Relaxed crystal structures

TlY2CuO4 (R-3m), relaxed in r2SCAN:
{"group": "R-3m", "cell": {"a": 3.487, "c": 36.941}, "sites": [["Cu", "3a", 0, 0, 0], ["Tl", "3b", 0, 0, 0.5], ["Y", "6c", 0, 0, 0.4106], ["O", "6c", 0, 0, 0.049], ["O", "6c", 0, 0, 0.2255]]}

CaCuOBr (R-3m), relaxed in r2SCAN:
{"group": "R-3m", "cell": {"a": 3.804, "c": 40.645}, "sites": [["Cu", "3a", 0, 0, 0], ["Cu", "3b", 0, 0, 0.5], ["Ca", "6c", 0, 0, 0.2743], ["O", "6c", 0, 0, 0.0443], ["Br", "6c", 0, 0, 0.445]]}

Ba2CuAuO2 (R-3m), relaxed in r2SCAN:
{"group": "R-3m", "cell": {"a": 4.277, "c": 29.565}, "sites": [["Ba", "6c", 0, 0, 0.2488], ["Cu", "3a", 0, 0, 0], ["O", "6c", 0, 0, 0.0605], ["Au", "3b", 0, 0, 0.5]]}
